Relaxed surfaces of Ni7B3 (P63mc)

Miller indices refer to the conventional cell with roughly a = 6.9 Å, c = 4.3 Å. A slab's termination, or an adsorbate's site, needn't be the most stable one. Unless it was free, the lattice is the bulk crystal's, which may come from another functional.

A (10-10) slab with N added as an adsorbate (24 B, 1 N and 56 Ni atoms), relaxed in r2SCAN with the first 40 atoms held:
81
Lattice="4.3195 6.9146 0 -4.3195 6.9146 0 0 0 24.9061" pbc="T T F"
Ni 1.343 3.457 5.847
Ni 1.343 10.372 5.847
Ni 0.024 1.326 6.088
Ni 0.024 5.589 6.088
Ni 0.024 8.241 6.088
Ni 0.024 12.503 6.088
B -1.887 5.019 6.262
B 2.433 5.019 6.262
B -1.887 8.811 6.262
B 2.433 8.811 6.262
Ni -2.103 6.915 6.777
Ni 2.216 6.915 6.777
Ni -0.843 3.457 7.045
Ni -0.843 10.372 7.045
B -4.008 6.915 7.461
B 0.311 6.915 7.461
Ni -2.952 4.727 7.963
Ni 1.367 4.727 7.963
Ni -2.952 9.102 7.963
Ni 1.367 9.102 7.963
Ni -0.8 1.318 8.512
Ni -0.8 5.596 8.512
Ni -0.8 8.233 8.512
Ni -0.8 12.511 8.512
B -1.719 3.457 8.883
B -1.719 10.372 8.883
Ni -2.989 6.915 9.198
Ni 1.331 6.915 9.198
Ni 0.053 3.457 9.725
Ni 0.053 10.372 9.725
B 0.387 1.495 10.094
B 0.387 5.42 10.094
B 0.387 8.41 10.094
B 0.387 12.334 10.094
Ni -2.116 4.726 10.454
Ni 2.203 4.726 10.454
Ni -2.116 9.103 10.454
Ni 2.203 9.103 10.454
Ni -0.808 6.915 10.687
Ni 3.511 6.915 10.687
Ni -2.966 6.915 11.721
Ni 1.353 6.916 11.724
Ni 0.041 9.095 11.949
Ni 0.039 11.643 11.943
Ni 0.035 2.195 11.952
Ni 0.05 4.733 11.954
B -1.766 5.416 12.318
B 2.535 5.412 12.319
B -1.765 8.401 12.312
B 2.532 8.421 12.325
Ni -2.122 3.458 12.678
Ni -2.113 10.365 12.673
Ni -0.828 6.903 13.228
Ni 3.493 6.917 13.185
B 0.45 3.48 13.546
B 0.43 10.352 13.501
Ni -2.958 5.611 13.886
Ni 1.357 5.603 13.915
Ni 1.336 8.209 13.918
Ni -2.971 8.263 13.881
Ni -0.805 2.205 14.431
Ni -0.807 4.715 14.428
Ni -0.814 9.081 14.445
Ni -0.794 11.613 14.384
B -1.869 6.936 14.948
B 2.493 6.933 14.913
Ni 1.305 10.411 15.32
Ni 1.307 3.486 15.406
Ni -4.224 6.923 15.589
Ni 0.029 6.887 15.743
B 0.376 8.794 16.044
B 0.198 1.904 16.148
B 0.182 11.93 16.145
Ni 2.427 5.614 16.318
Ni 2.249 8.225 16.317
Ni -2.226 8.263 16.321
Ni -2.237 5.673 16.404
Ni -0.802 10.286 16.538
Ni -0.911 3.445 16.586
B 0.615 4.988 16.576
N -0.626 5.211 17.129

A (10-10) slab with N added as an adsorbate (24 B, 1 N and 56 Ni atoms), relaxed in r2SCAN with the first 40 atoms held:
81
Lattice="4.3195 6.9146 0 -4.3195 6.9146 0 0 0 24.9061" pbc="T T F"
Ni 1.343 3.457 5.847
Ni 1.343 10.372 5.847
Ni 0.024 1.326 6.088
Ni 0.024 5.589 6.088
Ni 0.024 8.241 6.088
Ni 0.024 12.503 6.088
B -1.887 5.019 6.262
B 2.433 5.019 6.262
B -1.887 8.811 6.262
B 2.433 8.811 6.262
Ni -2.103 6.915 6.777
Ni 2.216 6.915 6.777
Ni -0.843 3.457 7.045
Ni -0.843 10.372 7.045
B -4.008 6.915 7.461
B 0.311 6.915 7.461
Ni -2.952 4.727 7.963
Ni 1.367 4.727 7.963
Ni -2.952 9.102 7.963
Ni 1.367 9.102 7.963
Ni -0.8 1.318 8.512
Ni -0.8 5.596 8.512
Ni -0.8 8.233 8.512
Ni -0.8 12.511 8.512
B -1.719 3.457 8.883
B -1.719 10.372 8.883
Ni -2.989 6.915 9.198
Ni 1.331 6.915 9.198
Ni 0.053 3.457 9.725
Ni 0.053 10.372 9.725
B 0.387 1.495 10.094
B 0.387 5.42 10.094
B 0.387 8.41 10.094
B 0.387 12.334 10.094
Ni -2.116 4.726 10.454
Ni 2.203 4.726 10.454
Ni -2.116 9.103 10.454
Ni 2.203 9.103 10.454
Ni -0.808 6.915 10.687
Ni 3.511 6.915 10.687
Ni -2.965 6.911 11.716
Ni 1.352 6.912 11.718
Ni 0.031 9.119 11.946
Ni 0.047 2.15 11.958
Ni 0.043 4.748 11.956
Ni 0.046 11.621 11.951
B -1.782 5.419 12.313
B 2.562 5.417 12.323
B -1.792 8.438 12.335
B 2.544 8.394 12.284
Ni -2.039 3.446 12.706
Ni 2.149 3.468 12.69
Ni -0.822 6.931 13.179
Ni 3.492 6.929 13.228
B 0.321 3.423 13.485
B 0.501 10.37 13.565
Ni -2.987 5.579 13.877
Ni 1.378 5.642 13.902
Ni -2.953 8.182 13.919
Ni 1.375 8.305 13.867
Ni -0.82 4.766 14.444
Ni -0.797 9.117 14.417
Ni -0.804 11.625 14.419
Ni -0.768 2.171 14.603
B -1.81 6.805 14.922
B 2.47 7.055 14.966
Ni 1.305 3.54 15.224
Ni 1.154 10.38 15.492
Ni 0.149 6.924 15.573
Ni -4.267 6.954 15.676
B 0.325 5.075 16.061
B 0.167 8.789 16.232
B 0.062 11.943 16.232
Ni -2.275 5.548 16.331
Ni 2.255 5.658 16.292
B 0.391 1.904 16.391
Ni -1.817 8.021 16.427
Ni 2.121 8.301 16.403
Ni -0.834 3.598 16.582
Ni -1.06 10.299 16.659
N 1.501 2.579 16.943

A (10-10) slab with O added as an adsorbate (24 B, 56 Ni and 1 O atoms), relaxed in r2SCAN with the first 40 atoms held:
81
Lattice="4.3195 6.9146 0 -4.3195 6.9146 0 0 0 24.9061" pbc="T T F"
Ni 1.343 3.457 5.847
Ni 1.343 10.372 5.847
Ni 0.024 1.326 6.088
Ni 0.024 5.589 6.088
Ni 0.024 8.241 6.088
Ni 0.024 12.503 6.088
B -1.887 5.019 6.262
B 2.433 5.019 6.262
B -1.887 8.811 6.262
B 2.433 8.811 6.262
Ni -2.103 6.915 6.777
Ni 2.216 6.915 6.777
Ni -0.843 3.457 7.045
Ni -0.843 10.372 7.045
B -4.008 6.915 7.461
B 0.311 6.915 7.461
Ni -2.952 4.727 7.963
Ni 1.367 4.727 7.963
Ni -2.952 9.102 7.963
Ni 1.367 9.102 7.963
Ni -0.8 1.318 8.512
Ni -0.8 5.596 8.512
Ni -0.8 8.233 8.512
Ni -0.8 12.511 8.512
B -1.719 3.457 8.883
B -1.719 10.372 8.883
Ni -2.989 6.915 9.198
Ni 1.331 6.915 9.198
Ni 0.053 3.457 9.725
Ni 0.053 10.372 9.725
B 0.387 1.495 10.094
B 0.387 5.42 10.094
B 0.387 8.41 10.094
B 0.387 12.334 10.094
Ni -2.116 4.726 10.454
Ni 2.203 4.726 10.454
Ni -2.116 9.103 10.454
Ni 2.203 9.103 10.454
Ni -0.808 6.915 10.687
Ni 3.511 6.915 10.687
Ni -2.967 6.915 11.711
Ni 1.353 6.924 11.724
Ni 0.029 2.193 11.945
Ni 0.055 4.721 11.949
Ni 0.068 9.107 11.971
Ni 0.029 11.655 11.951
B -1.76 5.416 12.302
B 2.524 5.42 12.299
B -1.748 8.403 12.289
B 2.535 8.42 12.337
Ni -2.139 3.463 12.682
Ni -2.061 10.371 12.699
Ni -0.82 6.91 13.197
Ni 3.483 6.896 13.206
B 0.471 3.452 13.512
B 0.408 10.417 13.553
Ni -2.949 8.25 13.848
Ni -2.964 5.578 13.866
Ni 1.373 5.566 13.899
Ni 1.363 8.213 13.937
Ni -0.792 2.185 14.404
Ni -0.799 4.709 14.406
Ni -0.793 9.098 14.474
Ni -0.785 11.659 14.558
B -1.86 6.931 14.906
B 2.491 6.814 14.965
Ni 1.275 3.45 15.355
Ni 1.268 10.409 15.41
Ni -4.198 6.902 15.563
Ni 0.064 6.89 15.615
B 0.224 1.869 16.129
B 0.336 8.782 16.105
B 0.18 5.009 16.167
Ni -2.06 5.598 16.288
Ni -2.197 8.222 16.295
Ni 2.238 8.209 16.29
Ni 2.095 5.573 16.442
Ni -0.862 3.424 16.539
B 0.312 12.006 16.532
Ni -0.904 10.186 16.646
O -0.613 11.845 17.5

A (10-10) slab with O added as an adsorbate (24 B, 56 Ni and 1 O atoms), relaxed in r2SCAN with the first 40 atoms held:
81
Lattice="4.3195 6.9146 0 -4.3195 6.9146 0 0 0 24.9061" pbc="T T F"
Ni 1.343 3.457 5.847
Ni 1.343 10.372 5.847
Ni 0.024 1.326 6.088
Ni 0.024 5.589 6.088
Ni 0.024 8.241 6.088
Ni 0.024 12.503 6.088
B -1.887 5.019 6.262
B 2.433 5.019 6.262
B -1.887 8.811 6.262
B 2.433 8.811 6.262
Ni -2.103 6.915 6.777
Ni 2.216 6.915 6.777
Ni -0.843 3.457 7.045
Ni -0.843 10.372 7.045
B -4.008 6.915 7.461
B 0.311 6.915 7.461
Ni -2.952 4.727 7.963
Ni 1.367 4.727 7.963
Ni -2.952 9.102 7.963
Ni 1.367 9.102 7.963
Ni -0.8 1.318 8.512
Ni -0.8 5.596 8.512
Ni -0.8 8.233 8.512
Ni -0.8 12.511 8.512
B -1.719 3.457 8.883
B -1.719 10.372 8.883
Ni -2.989 6.915 9.198
Ni 1.331 6.915 9.198
Ni 0.053 3.457 9.725
Ni 0.053 10.372 9.725
B 0.387 1.495 10.094
B 0.387 5.42 10.094
B 0.387 8.41 10.094
B 0.387 12.334 10.094
Ni -2.116 4.726 10.454
Ni 2.203 4.726 10.454
Ni -2.116 9.103 10.454
Ni 2.203 9.103 10.454
Ni -0.808 6.915 10.687
Ni 3.511 6.915 10.687
Ni -2.967 6.905 11.714
Ni 1.351 6.899 11.718
Ni 0.036 9.105 11.941
Ni 0.035 2.177 11.954
Ni 0.049 4.715 11.96
Ni 0.051 11.634 11.952
B -1.774 5.408 12.322
B 2.559 5.417 12.333
B -1.782 8.415 12.305
B 2.545 8.392 12.287
Ni -2.084 3.441 12.701
Ni -2.131 10.373 12.687
Ni -0.823 6.923 13.182
Ni 3.499 6.936 13.229
B 0.418 3.404 13.544
B 0.443 10.356 13.512
Ni -2.972 5.62 13.896
Ni 1.363 5.629 13.91
Ni -2.97 8.232 13.877
Ni 1.37 8.263 13.864
Ni -0.794 4.734 14.4
Ni -0.808 9.1 14.431
Ni -0.804 11.64 14.41
Ni -0.786 2.163 14.582
B -1.828 6.954 14.906
B 2.473 7.008 14.964
Ni 1.295 3.431 15.378
Ni 1.252 10.374 15.356
Ni 0.067 6.917 15.605
Ni -4.273 6.923 15.696
B 0.319 5.032 16.073
B 0.261 11.941 16.094
B 0.14 8.819 16.206
Ni -2.158 5.616 16.273
Ni 2.184 5.619 16.291
Ni -1.882 8.194 16.42
Ni 2.049 8.289 16.361
B 0.189 2.057 16.521
Ni -0.923 3.605 16.53
Ni -0.859 10.453 16.572
O -3.596 8.06 17.315

A (10-10) slab (24 B and 56 Ni atoms), relaxed in r2SCAN with the first 40 atoms held:
80
Lattice="4.3195 6.9146 0 -4.3195 6.9146 0 0 0 24.9061" pbc="T T F"
Ni 1.343 3.457 5.847
Ni 1.343 10.372 5.847
Ni 0.024 1.326 6.088
Ni 0.024 5.589 6.088
Ni 0.024 8.241 6.088
Ni 0.024 12.503 6.088
B -1.887 5.019 6.262
B 2.433 5.019 6.262
B -1.887 8.811 6.262
B 2.433 8.811 6.262
Ni -2.103 6.915 6.777
Ni 2.216 6.915 6.777
Ni -0.843 3.457 7.045
Ni -0.843 10.372 7.045
B -4.008 6.915 7.461
B 0.311 6.915 7.461
Ni -2.952 4.727 7.963
Ni 1.367 4.727 7.963
Ni -2.952 9.102 7.963
Ni 1.367 9.102 7.963
Ni -0.8 1.318 8.512
Ni -0.8 5.596 8.512
Ni -0.8 8.233 8.512
Ni -0.8 12.511 8.512
B -1.719 3.457 8.883
B -1.719 10.372 8.883
Ni -2.989 6.915 9.198
Ni 1.331 6.915 9.198
Ni 0.053 3.457 9.725
Ni 0.053 10.372 9.725
B 0.387 1.495 10.094
B 0.387 5.42 10.094
B 0.387 8.41 10.094
B 0.387 12.334 10.094
Ni -2.116 4.726 10.454
Ni 2.203 4.726 10.454
Ni -2.116 9.103 10.454
Ni 2.203 9.103 10.454
Ni -0.808 6.915 10.687
Ni 3.511 6.915 10.687
Ni -2.968 6.914 11.72
Ni 1.352 6.915 11.721
Ni 0.043 2.188 11.952
Ni 0.045 4.727 11.953
Ni 0.044 9.103 11.953
Ni 0.044 11.64 11.952
B -1.772 5.419 12.312
B 2.546 5.418 12.313
B -1.772 8.409 12.311
B 2.547 8.41 12.312
Ni -2.106 3.457 12.683
Ni -2.106 10.371 12.683
Ni -0.829 6.914 13.208
Ni 3.491 6.913 13.208
B 0.439 3.456 13.522
B 0.439 10.371 13.523
Ni -2.959 5.596 13.894
Ni 1.361 5.597 13.896
Ni -2.96 8.232 13.893
Ni 1.36 8.232 13.896
Ni -0.793 2.187 14.445
Ni -0.792 4.726 14.445
Ni -0.793 9.101 14.446
Ni -0.792 11.64 14.445
B -1.851 6.914 14.946
B 2.473 6.916 14.946
Ni 1.316 3.458 15.359
Ni 1.315 10.373 15.36
Ni -4.263 6.913 15.63
Ni 0.054 6.914 15.631
B 0.273 1.895 16.144
B 0.274 5.018 16.143
B 0.274 8.811 16.143
B 0.271 11.934 16.151
Ni -2.134 5.587 16.318
Ni 2.187 5.589 16.32
Ni -2.138 8.24 16.319
Ni 2.185 8.241 16.32
Ni -0.815 3.456 16.562
Ni -0.817 10.371 16.562

A (10-12) slab (30 B and 70 Ni atoms), relaxed in r2SCAN with the first 51 atoms held:
100
Lattice="6.9146 0 0 0 12.7317 0 0 0 24.1578" pbc="T T F"
B 3.457 9.476 6.08
Ni 0 1.075 6.394
Ni 0 3.63 6.41
B 1.858 4.096 6.43
B 5.057 4.096 6.43
Ni 2.123 8.227 6.559
Ni 4.792 8.227 6.559
Ni 2.177 10.826 6.632
Ni 4.738 10.826 6.632
Ni 2.185 2.236 6.696
Ni 4.73 2.236 6.696
B 1.562 0.008 6.847
B 5.353 0.008 6.847
Ni 0 9.334 6.957
Ni 1.276 5.843 7.104
Ni 5.639 5.843 7.104
B 0 7.399 7.086
Ni 3.457 0.154 7.345
Ni 3.457 4.443 7.366
Ni 0 11.685 7.601
B 0 2.353 7.862
B 1.484 9.82 8.145
B 5.431 9.82 8.145
Ni 3.457 6.74 8.281
Ni 3.457 9.355 8.342
Ni 1.297 1.027 8.551
Ni 5.617 1.027 8.551
Ni 1.317 3.707 8.603
Ni 5.598 3.707 8.603
Ni 1.249 7.888 8.7
Ni 5.665 7.888 8.7
B 1.96 5.585 8.923
B 4.955 5.585 8.923
Ni 3.457 2.241 8.975
Ni 2.173 11.468 9.109
Ni 4.741 11.468 9.109
B 3.457 0.283 9.307
Ni 0 5.8 9.36
Ni 0 9.993 9.466
Ni 3.457 4.616 9.823
B 3.457 8.024 9.803
B 1.96 2.723 10.187
B 4.955 2.723 10.187
Ni 0 12.362 10.33
Ni 0 2.278 10.386
Ni 2.184 6.691 10.571
Ni 4.731 6.691 10.571
Ni 2.173 9.341 10.638
Ni 4.741 9.341 10.638
Ni 2.184 0.819 10.75
Ni 4.731 0.819 10.75
Ni 0 7.862 10.994
B 1.517 11.233 10.962
B 5.398 11.233 10.962
Ni 1.335 4.381 11.153
Ni 5.579 4.381 11.153
B 0 5.886 11.364
Ni 3.457 11.463 11.417
Ni 3.457 2.918 11.509
B 0 0.929 11.845
Ni 0 10.273 11.806
B 1.513 8.358 12.204
B 5.401 8.358 12.204
Ni 3.457 7.875 12.431
Ni 3.457 5.268 12.454
Ni 1.327 2.225 12.606
Ni 5.587 2.225 12.606
Ni 1.288 12.356 12.609
Ni 5.626 12.356 12.609
Ni 1.299 6.488 12.78
Ni 5.616 6.488 12.78
Ni 3.457 0.764 13.042
B 1.971 4.102 13.078
B 4.944 4.102 13.078
Ni 2.111 10.056 13.078
Ni 4.804 10.056 13.078
Ni 0 4.448 13.243
Ni 0 8.599 13.482
B 3.457 11.537 13.451
Ni 3.457 3.115 13.954
B 3.457 6.601 14.037
Ni 0 0.858 14.29
B 1.955 1.276 14.327
B 4.959 1.276 14.327
Ni 0 11.006 14.329
Ni 2.122 7.99 14.564
Ni 4.793 7.99 14.564
Ni 2.069 5.288 14.694
Ni 4.846 5.288 14.694
Ni 2.144 12.009 14.842
Ni 4.771 12.009 14.842
Ni 1.187 3.064 14.859
Ni 5.727 3.064 14.859
Ni 0 6.596 14.947
B 1.47 9.935 15.025
B 5.445 9.935 15.025
Ni 3.457 9.998 15.062
B 0 4.714 15.229
Ni 3.457 1.302 15.519
Ni 0 8.906 15.771

A (10-12) slab with N added as an adsorbate (30 B, 1 N and 70 Ni atoms), relaxed in r2SCAN with the first 49 atoms held:
101
Lattice="6.9146 0 0 0 12.7317 0 0 0 24.1578" pbc="T T F"
Ni 0 8.886 5.869
Ni 3.457 1.305 6.145
B 0 4.688 6.397
B 1.47 9.912 6.623
B 5.445 9.912 6.623
Ni 3.457 9.974 6.578
Ni 1.196 3.049 6.745
Ni 5.719 3.049 6.745
Ni 0 6.565 6.695
Ni 2.152 11.995 6.823
Ni 4.762 11.995 6.823
Ni 2.088 5.27 6.973
Ni 4.827 5.27 6.973
Ni 2.128 7.964 7.103
Ni 4.787 7.964 7.103
Ni 0 0.826 7.336
B 1.952 1.262 7.326
B 4.962 1.262 7.326
Ni 0 10.99 7.308
Ni 3.457 3.127 7.717
B 3.457 6.581 7.668
Ni 0 8.573 8.147
B 3.457 11.539 8.232
Ni 0 4.414 8.369
Ni 3.457 0.762 8.621
B 1.976 4.119 8.607
B 4.939 4.119 8.607
Ni 2.12 10.042 8.562
Ni 4.794 10.042 8.562
Ni 1.274 6.452 8.877
Ni 5.641 6.452 8.877
Ni 1.284 2.243 8.988
Ni 5.631 2.243 8.988
Ni 1.274 12.324 9.055
Ni 5.641 12.324 9.055
Ni 3.457 7.911 9.24
Ni 3.457 5.263 9.296
B 1.497 8.356 9.439
B 5.417 8.356 9.439
B 0 0.925 9.823
Ni 0 10.249 9.803
Ni 3.457 2.895 10.16
B 0 5.916 10.319
Ni 3.457 11.433 10.266
Ni 1.284 4.37 10.517
Ni 5.631 4.37 10.517
Ni 0 7.874 10.651
B 1.497 11.218 10.703
B 5.417 11.218 10.703
Ni 2.176 0.814 10.895
Ni 4.739 0.814 10.895
Ni 2.168 6.694 11.085
Ni 4.747 6.694 11.085
Ni 2.134 9.325 11.063
Ni 4.781 9.325 11.063
Ni 0 2.273 11.265
Ni 0 12.374 11.346
B 1.954 2.72 11.452
B 4.961 2.72 11.452
Ni 3.457 4.649 11.785
B 3.457 8.027 11.802
Ni 0 10.033 12.219
B 3.457 0.263 12.308
Ni 0 5.756 12.262
Ni 2.143 11.479 12.541
Ni 4.772 11.479 12.541
Ni 3.457 2.239 12.66
B 1.963 5.613 12.776
B 4.952 5.613 12.776
Ni 1.312 3.699 13.043
Ni 5.603 3.699 13.043
Ni 1.228 7.845 12.987
Ni 5.686 7.845 12.987
Ni 1.275 1.078 13.103
Ni 5.64 1.078 13.103
Ni 3.457 9.353 13.302
Ni 3.457 6.818 13.359
B 1.495 9.796 13.51
B 5.42 9.796 13.51
B 0 2.435 13.937
Ni 3.457 4.538 14.092
Ni 0 11.703 14.067
Ni 3.457 0.212 14.279
Ni 1.255 5.807 14.6
Ni 5.659 5.807 14.6
B 0 7.372 14.62
Ni 0 9.333 14.697
B 1.566 0.041 14.784
B 5.348 0.041 14.784
Ni 2.137 2.261 14.964
Ni 4.778 2.261 14.964
Ni 2.178 10.854 15.003
Ni 4.737 10.854 15.003
Ni 2.13 8.25 15.103
Ni 4.785 8.25 15.103
Ni 0 1.073 15.306
Ni 0 3.78 15.344
B 2.084 4.177 15.625
B 4.831 4.177 15.625
B 3.457 9.507 15.567
N 3.457 3.948 15.947

A (10-12) slab with N added as an adsorbate (30 B, 1 N and 70 Ni atoms), relaxed in r2SCAN with the first 51 atoms held:
101
Lattice="6.9146 0 0 0 12.7317 0 0 0 24.1578" pbc="T T F"
B 3.457 9.476 6.08
Ni 0 1.075 6.394
Ni 0 3.63 6.41
B 1.858 4.096 6.43
B 5.057 4.096 6.43
Ni 2.123 8.227 6.559
Ni 4.792 8.227 6.559
Ni 2.177 10.826 6.632
Ni 4.738 10.826 6.632
Ni 2.185 2.236 6.696
Ni 4.73 2.236 6.696
B 1.562 0.008 6.847
B 5.353 0.008 6.847
Ni 0 9.334 6.957
Ni 1.276 5.843 7.104
Ni 5.639 5.843 7.104
B 0 7.399 7.086
Ni 3.457 0.154 7.345
Ni 3.457 4.443 7.366
Ni 0 11.685 7.601
B 0 2.353 7.862
B 1.484 9.82 8.145
B 5.431 9.82 8.145
Ni 3.457 6.74 8.281
Ni 3.457 9.355 8.342
Ni 1.297 1.027 8.551
Ni 5.617 1.027 8.551
Ni 1.317 3.707 8.603
Ni 5.598 3.707 8.603
Ni 1.249 7.888 8.7
Ni 5.665 7.888 8.7
B 1.96 5.585 8.923
B 4.955 5.585 8.923
Ni 3.457 2.241 8.975
Ni 2.173 11.468 9.109
Ni 4.741 11.468 9.109
B 3.457 0.283 9.307
Ni 0 5.8 9.36
Ni 0 9.993 9.466
Ni 3.457 4.616 9.823
B 3.457 8.024 9.803
B 1.96 2.723 10.187
B 4.955 2.723 10.187
Ni 0 12.362 10.33
Ni 0 2.278 10.386
Ni 2.184 6.691 10.571
Ni 4.731 6.691 10.571
Ni 2.173 9.341 10.638
Ni 4.741 9.341 10.638
Ni 2.184 0.819 10.75
Ni 4.731 0.819 10.75
Ni 6.908 7.86 10.998
B 1.521 11.243 10.971
B 5.402 11.218 10.954
Ni 1.343 4.386 11.137
Ni 5.598 4.383 11.155
B 0.02 5.89 11.375
Ni 3.456 11.471 11.416
Ni 3.452 2.914 11.504
B 6.845 0.93 11.845
Ni 0.01 10.268 11.809
B 5.386 8.334 12.204
B 1.485 8.393 12.211
Ni 3.453 5.273 12.441
Ni 3.439 7.909 12.398
Ni 1.307 2.21 12.548
Ni 5.585 2.275 12.632
Ni 5.603 12.33 12.596
Ni 1.259 12.385 12.626
Ni 5.621 6.446 12.802
Ni 1.309 6.522 12.802
Ni 3.47 0.785 13.04
B 2.022 4.03 13.051
B 5.009 4.201 13.101
Ni 2.108 10.084 13.08
Ni 4.796 10.054 13.071
Ni 0.073 4.462 13.225
B 3.477 11.555 13.449
Ni 6.884 8.58 13.489
Ni 3.562 3.136 13.933
B 3.377 6.658 13.957
B 1.858 1.126 14.215
Ni 6.819 0.893 14.272
Ni 6.884 11.017 14.327
B 4.883 1.432 14.408
Ni 4.748 8.018 14.527
Ni 2.086 8.038 14.571
Ni 2.114 5.238 14.653
Ni 4.638 5.334 14.742
Ni 1.325 2.962 14.801
Ni 4.756 12.087 14.84
Ni 5.789 3.161 14.93
Ni 2.137 11.966 14.852
Ni 6.866 6.559 14.987
B 5.432 9.941 15.019
B 1.457 9.963 15.036
Ni 3.464 10.017 15.064
Ni 3.286 1.321 15.486
B 0.429 4.574 15.518
N 6.069 4.994 15.841
Ni 6.9 8.916 15.762

A (10-12) slab with O added as an adsorbate (30 B, 70 Ni and 1 O atoms), relaxed in r2SCAN with the first 49 atoms held:
101
Lattice="6.9146 0 0 0 12.7317 0 0 0 24.1578" pbc="T T F"
Ni 0 8.886 5.869
Ni 3.457 1.305 6.145
B 0 4.688 6.397
B 1.47 9.912 6.623
B 5.445 9.912 6.623
Ni 3.457 9.974 6.578
Ni 1.196 3.049 6.745
Ni 5.719 3.049 6.745
Ni 0 6.565 6.695
Ni 2.152 11.995 6.823
Ni 4.762 11.995 6.823
Ni 2.088 5.27 6.973
Ni 4.827 5.27 6.973
Ni 2.128 7.964 7.103
Ni 4.787 7.964 7.103
Ni 0 0.826 7.336
B 1.952 1.262 7.326
B 4.962 1.262 7.326
Ni 0 10.99 7.308
Ni 3.457 3.127 7.717
B 3.457 6.581 7.668
Ni 0 8.573 8.147
B 3.457 11.539 8.232
Ni 0 4.414 8.369
Ni 3.457 0.762 8.621
B 1.976 4.119 8.607
B 4.939 4.119 8.607
Ni 2.12 10.042 8.562
Ni 4.794 10.042 8.562
Ni 1.274 6.452 8.877
Ni 5.641 6.452 8.877
Ni 1.284 2.243 8.988
Ni 5.631 2.243 8.988
Ni 1.274 12.324 9.055
Ni 5.641 12.324 9.055
Ni 3.457 7.911 9.24
Ni 3.457 5.263 9.296
B 1.497 8.356 9.439
B 5.417 8.356 9.439
B 0 0.925 9.823
Ni 0 10.249 9.803
Ni 3.457 2.895 10.16
B 0 5.916 10.319
Ni 3.457 11.433 10.266
Ni 1.284 4.37 10.517
Ni 5.631 4.37 10.517
Ni 0 7.874 10.651
B 1.497 11.218 10.703
B 5.417 11.218 10.703
Ni 2.183 0.814 10.89
Ni 4.731 0.814 10.89
Ni 2.172 6.697 11.078
Ni 4.743 6.697 11.078
Ni 2.145 9.322 11.053
Ni 4.77 9.322 11.053
Ni 0 2.266 11.319
Ni 0 12.368 11.34
B 1.964 2.717 11.437
B 4.951 2.717 11.437
Ni 3.457 4.638 11.847
B 3.457 8.014 11.822
Ni 0 10.021 12.218
B 3.457 0.248 12.312
Ni 0 5.769 12.251
Ni 2.157 11.445 12.529
Ni 4.758 11.445 12.529
Ni 3.457 2.232 12.671
B 1.953 5.635 12.749
B 4.962 5.635 12.749
Ni 1.337 3.718 13.037
Ni 5.577 3.718 13.037
Ni 1.241 7.864 12.988
Ni 5.673 7.864 12.988
Ni 1.315 1.012 13.102
Ni 5.6 1.012 13.102
Ni 3.457 9.316 13.293
Ni 3.457 6.756 13.382
B 1.509 9.8 13.531
B 5.405 9.8 13.531
B 0 2.353 13.716
Ni 0 11.694 14.067
Ni 3.457 0.152 14.282
Ni 3.457 4.465 14.288
Ni 1.258 5.835 14.561
Ni 5.656 5.835 14.561
B 0 7.437 14.642
Ni 0 9.37 14.698
B 1.564 0.003 14.809
B 5.351 0.003 14.809
Ni 2.197 2.24 14.946
Ni 4.718 2.24 14.946
Ni 2.219 10.849 15.013
Ni 4.696 10.849 15.013
Ni 2.064 8.203 15.141
Ni 4.851 8.203 15.141
Ni 0 1.097 15.225
Ni 0 3.603 15.208
B 1.85 4.093 15.205
B 5.065 4.093 15.205
B 3.457 9.631 15.99
O 3.457 8.446 16.547

A (10-12) slab with O added as an adsorbate (30 B, 70 Ni and 1 O atoms), relaxed in r2SCAN with the first 51 atoms held:
101
Lattice="6.9146 0 0 0 12.7317 0 0 0 24.1578" pbc="T T F"
B 3.457 9.476 6.08
Ni 0 1.075 6.394
Ni 0 3.63 6.41
B 1.858 4.096 6.43
B 5.057 4.096 6.43
Ni 2.123 8.227 6.559
Ni 4.792 8.227 6.559
Ni 2.177 10.826 6.632
Ni 4.738 10.826 6.632
Ni 2.185 2.236 6.696
Ni 4.73 2.236 6.696
B 1.562 0.008 6.847
B 5.353 0.008 6.847
Ni 0 9.334 6.957
Ni 1.276 5.843 7.104
Ni 5.639 5.843 7.104
B 0 7.399 7.086
Ni 3.457 0.154 7.345
Ni 3.457 4.443 7.366
Ni 0 11.685 7.601
B 0 2.353 7.862
B 1.484 9.82 8.145
B 5.431 9.82 8.145
Ni 3.457 6.74 8.281
Ni 3.457 9.355 8.342
Ni 1.297 1.027 8.551
Ni 5.617 1.027 8.551
Ni 1.317 3.707 8.603
Ni 5.598 3.707 8.603
Ni 1.249 7.888 8.7
Ni 5.665 7.888 8.7
B 1.96 5.585 8.923
B 4.955 5.585 8.923
Ni 3.457 2.241 8.975
Ni 2.173 11.468 9.109
Ni 4.741 11.468 9.109
B 3.457 0.283 9.307
Ni 0 5.8 9.36
Ni 0 9.993 9.466
Ni 3.457 4.616 9.823
B 3.457 8.024 9.803
B 1.96 2.723 10.187
B 4.955 2.723 10.187
Ni 0 12.362 10.33
Ni 0 2.278 10.386
Ni 2.184 6.691 10.571
Ni 4.731 6.691 10.571
Ni 2.173 9.341 10.638
Ni 4.741 9.341 10.638
Ni 2.184 0.819 10.75
Ni 4.731 0.819 10.75
Ni 0 7.864 10.988
B 1.517 11.229 10.957
B 5.398 11.229 10.957
Ni 1.312 4.368 11.191
Ni 5.603 4.368 11.191
B 0 5.896 11.351
Ni 3.457 11.46 11.417
Ni 3.457 2.905 11.501
B 0 0.928 11.845
Ni 0 10.276 11.803
B 1.515 8.344 12.197
B 5.399 8.344 12.197
Ni 3.457 5.245 12.433
Ni 3.457 7.872 12.421
Ni 1.318 2.227 12.631
Ni 5.597 2.227 12.631
Ni 1.293 12.349 12.607
Ni 5.621 12.349 12.607
Ni 1.3 6.47 12.776
Ni 5.615 6.47 12.776
Ni 3.457 0.753 13.034
B 1.948 4.105 13.106
B 4.966 4.105 13.106
Ni 2.111 10.045 13.078
Ni 4.804 10.045 13.078
Ni 0 4.485 13.385
B 3.457 11.524 13.446
Ni 0 8.591 13.468
Ni 3.457 3.101 13.931
B 3.457 6.602 14.006
Ni 0 0.79 14.286
B 1.952 1.242 14.308
B 4.962 1.242 14.308
Ni 0 10.982 14.323
Ni 2.116 7.982 14.556
Ni 4.799 7.982 14.556
Ni 2.12 5.292 14.684
Ni 4.794 5.292 14.684
Ni 2.144 11.983 14.843
Ni 4.771 11.983 14.843
Ni 1.246 2.967 14.934
Ni 5.668 2.967 14.934
Ni 0 6.593 14.926
B 1.47 9.915 15.027
B 5.445 9.915 15.027
Ni 3.457 9.978 15.064
Ni 3.457 1.273 15.501
B 0 4.796 15.521
Ni 0 8.878 15.763
O 0 3.714 16.29
